Relaxed structures: P63/mmc Mg(0001) on Fm-3m GeTe(100)

15 cells of Mg(0001) on 7 of GeTe(100), with [1-210] along [01-3]; the film is strained by +0.1% and −3.7% in the plane and +0.9% along its normal. The learned potential PET-MAD placed the film on the substrate, for up to three pairs of terminations. DFT then relaxed up to 6 Å on each side of the interface, with the rest of the substrate held and the rest of the film rigid, and the same atoms of each slab alone.

The interface (Ge56Mg75Te56), relaxed in r2SCAN+rVV10:
187
Lattice="4.2036 8.4071 0 -12.6107 4.2036 0 0 0 48" pbc="T T F"
Te -8.406 4.084 7.022
Te -4.203 4.084 7.022
Te 0.001 4.084 7.022
Te -8.406 8.287 7.022
Te -4.203 8.287 7.022
Te 0.001 8.287 7.022
Te -8.406 12.491 7.022
Ge -6.304 2.268 7.194
Ge -2.101 2.268 7.194
Ge -10.508 6.472 7.194
Ge -6.304 6.472 7.194
Ge -2.101 6.472 7.194
Ge 2.103 6.472 7.194
Ge -6.304 10.676 7.194
Ge -0.004 0.092 9.857
Ge -8.411 4.295 9.857
Ge -4.208 4.295 9.857
Ge -0.004 4.295 9.857
Ge -8.411 8.499 9.857
Ge -4.208 8.499 9.857
Ge -0.004 8.499 9.857
Te -2.101 2.001 9.976
Te -10.508 6.205 9.976
Te -6.305 6.205 9.976
Te -2.101 6.205 9.976
Te 2.103 6.205 9.976
Te -6.305 10.408 9.976
Te -2.101 10.408 9.976
Te 0 0 12.999
Ge -6.305 2.102 12.999
Ge -2.102 2.102 12.999
Te -8.407 4.204 12.999
Te -4.204 4.204 12.999
Te 0 4.204 12.999
Ge -10.509 6.305 12.999
Ge -6.305 6.305 12.999
Ge -2.102 6.305 12.999
Ge 2.102 6.305 12.999
Te -8.407 8.407 12.999
Te -4.204 8.407 12.999
Te 0 8.407 12.999
Ge -6.305 10.509 12.999
Ge 0 0 15.971
Te -6.305 2.102 15.971
Te -2.102 2.102 15.971
Ge -8.407 4.204 15.971
Ge -4.204 4.204 15.971
Ge 0 4.204 15.971
Te -10.509 6.305 15.971
Te -6.305 6.305 15.971
Te -2.102 6.305 15.971
Te 2.102 6.305 15.971
Ge -8.407 8.407 15.971
Ge -4.204 8.407 15.971
Ge 0 8.407 15.971
Te -6.305 10.509 15.971
Te 0 0 18.943
Ge -6.305 2.102 18.943
Ge -2.102 2.102 18.943
Te -8.407 4.204 18.943
Te -4.204 4.204 18.943
Te 0 4.204 18.943
Ge -10.509 6.305 18.943
Ge -6.305 6.305 18.943
Ge -2.102 6.305 18.943
Ge 2.102 6.305 18.943
Te -8.407 8.407 18.943
Te -4.204 8.407 18.943
Te 0 8.407 18.943
Ge -6.305 10.509 18.943
Ge 0 0 21.916
Te -6.305 2.102 21.916
Te -2.102 2.102 21.916
Ge -8.407 4.204 21.916
Ge -4.204 4.204 21.916
Ge 0 4.204 21.916
Te -10.509 6.305 21.916
Te -6.305 6.305 21.916
Te -2.102 6.305 21.916
Te 2.102 6.305 21.916
Ge -8.407 8.407 21.916
Ge -4.204 8.407 21.916
Ge 0 8.407 21.916
Te -6.305 10.509 21.916
Ge -2.266 2.118 24.798
Ge -10.688 6.348 24.815
Ge -6.467 6.338 24.825
Ge -2.283 6.325 24.826
Ge 1.931 6.337 24.808
Ge -6.48 10.526 24.811
Ge -2.273 10.525 24.816
Te -8.392 4.192 24.91
Te -4.191 4.184 24.86
Te 0.008 4.191 24.869
Te -8.394 8.392 24.862
Te -4.193 8.39 24.861
Te 0.013 8.391 24.866
Te -8.393 12.598 24.871
Te -6.278 2.094 27.782
Te -2.135 2.069 27.848
Te -10.539 6.272 27.787
Te -6.352 10.529 27.804
Te -6.258 6.291 27.913
Te -2.126 6.324 27.895
Ge -8.626 4.252 27.993
Te 2.096 6.244 28.043
Ge -4.323 4.222 28.093
Ge -0.259 4.272 28.121
Ge -8.561 8.302 28.105
Ge -0.156 8.485 28.091
Ge 3.98 8.462 28.145
Ge -4.415 8.59 28.113
Mg -3.846 2.122 30.487
Mg -0.696 2.409 30.548
Mg -2.431 4.907 30.534
Mg -10.217 6.861 30.639
Mg -7.183 7.168 30.605
Mg 2.075 8.003 30.573
Mg -5.742 9.953 30.619
Mg -2.728 10.215 30.598
Mg -11.628 4.069 30.692
Mg -5.491 4.645 30.675
Mg 0.661 5.162 30.682
Mg -4.079 7.455 30.701
Mg -1.006 7.719 30.718
Mg -8.834 9.668 30.652
Mg -8.554 4.334 30.811
Mg -2.357 3.124 33.127
Mg -0.687 0.603 33.217
Mg -5.435 2.826 33.181
Mg 0.729 3.386 33.215
Mg -10.215 5.077 33.243
Mg -7.112 5.37 33.238
Mg -4.024 5.642 33.208
Mg -0.954 5.913 33.202
Mg 2.127 6.209 33.184
Mg -5.736 8.165 33.226
Mg -2.625 8.454 33.233
Mg 0.468 8.735 33.223
Mg -7.409 10.683 33.2
Mg -4.321 10.941 33.247
Mg -8.811 7.874 33.252
Mg -3.794 2.101 35.824
Mg -0.711 2.381 35.824
Mg -11.64 4.063 35.824
Mg -8.558 4.343 35.824
Mg -5.475 4.623 35.824
Mg -2.392 4.904 35.824
Mg 0.69 5.184 35.824
Mg -10.239 6.865 35.824
Mg -7.157 7.146 35.824
Mg -4.074 7.426 35.824
Mg -0.991 7.706 35.824
Mg 2.091 7.986 35.824
Mg -8.838 9.668 35.824
Mg -5.755 9.948 35.824
Mg -2.673 10.228 35.824
Mg -0.667 0.597 38.439
Mg -5.431 2.839 38.439
Mg -2.348 3.119 38.439
Mg 0.734 3.4 38.439
Mg -10.195 5.081 38.439
Mg -7.112 5.361 38.439
Mg -4.03 5.642 38.439
Mg -0.947 5.922 38.439
Mg 2.135 6.202 38.439
Mg -8.794 7.883 38.439
Mg -5.711 8.164 38.439
Mg -2.629 8.444 38.439
Mg 0.454 8.724 38.439
Mg -7.393 10.686 38.439
Mg -4.31 10.966 38.439
Mg -3.792 2.1 41.076
Mg -0.709 2.381 41.076
Mg -11.639 4.062 41.076
Mg -8.556 4.342 41.076
Mg -5.473 4.622 41.076
Mg -2.391 4.903 41.076
Mg 0.692 5.183 41.076
Mg -10.238 6.864 41.076
Mg -7.155 7.145 41.076
Mg -4.072 7.425 41.076
Mg -0.99 7.705 41.076
Mg 2.093 7.985 41.076
Mg -8.836 9.667 41.076
Mg -5.754 9.947 41.076
Mg -2.671 10.227 41.076

The strained slab of P63/mmc Mg(0001) alone (Mg75), relaxed in r2SCAN+rVV10:
75
Lattice="4.2036 8.4071 0 -12.6107 4.2036 0 0 0 24" pbc="T T F"
Mg 0.695 5.183 6.747
Mg -3.786 2.098 6.76
Mg -0.702 2.378 6.758
Mg -11.631 4.059 6.757
Mg -8.546 4.337 6.758
Mg -5.466 4.622 6.76
Mg -2.386 4.897 6.755
Mg -10.23 6.862 6.758
Mg -7.149 7.142 6.759
Mg -4.063 7.422 6.752
Mg -0.983 7.702 6.759
Mg 2.1 7.983 6.761
Mg -8.831 9.664 6.756
Mg -5.745 9.943 6.761
Mg -2.667 10.226 6.756
Mg -0.675 0.6 9.394
Mg -5.441 2.842 9.391
Mg -2.357 3.122 9.393
Mg 0.725 3.405 9.39
Mg -10.205 5.084 9.392
Mg -7.122 5.366 9.394
Mg -4.039 5.645 9.394
Mg -0.957 5.925 9.39
Mg 2.126 6.203 9.394
Mg -8.803 7.887 9.393
Mg -5.721 8.166 9.392
Mg -2.639 8.447 9.391
Mg 0.445 8.727 9.394
Mg -7.402 10.689 9.392
Mg -4.317 10.97 9.395
Mg -3.787 2.099 12.001
Mg -0.704 2.38 12.001
Mg -11.633 4.061 12.001
Mg -8.551 4.341 12.001
Mg -5.468 4.621 12.001
Mg -2.385 4.902 12.001
Mg 0.697 5.182 12.001
Mg -10.232 6.863 12.001
Mg -7.15 7.144 12.001
Mg -4.067 7.424 12.001
Mg -0.984 7.704 12.001
Mg 2.098 7.984 12.001
Mg -8.831 9.666 12.001
Mg -5.748 9.946 12.001
Mg -2.666 10.226 12.001
Mg -0.66 0.595 14.617
Mg -5.424 2.837 14.617
Mg -2.341 3.117 14.617
Mg 0.741 3.398 14.617
Mg -10.188 5.079 14.617
Mg -7.106 5.359 14.617
Mg -4.023 5.64 14.617
Mg -0.94 5.92 14.617
Mg 2.142 6.2 14.617
Mg -8.787 7.881 14.617
Mg -5.704 8.162 14.617
Mg -2.622 8.442 14.617
Mg 0.461 8.722 14.617
Mg -7.386 10.684 14.617
Mg -4.303 10.964 14.617
Mg -3.785 2.098 17.253
Mg -0.702 2.379 17.253
Mg -11.632 4.06 17.253
Mg -8.549 4.34 17.253
Mg -5.466 4.62 17.253
Mg -2.384 4.901 17.253
Mg 0.699 5.181 17.253
Mg -10.231 6.862 17.253
Mg -7.148 7.143 17.253
Mg -4.065 7.423 17.253
Mg -0.983 7.703 17.253
Mg 2.1 7.983 17.253
Mg -8.829 9.665 17.253
Mg -5.747 9.945 17.253
Mg -2.664 10.225 17.253
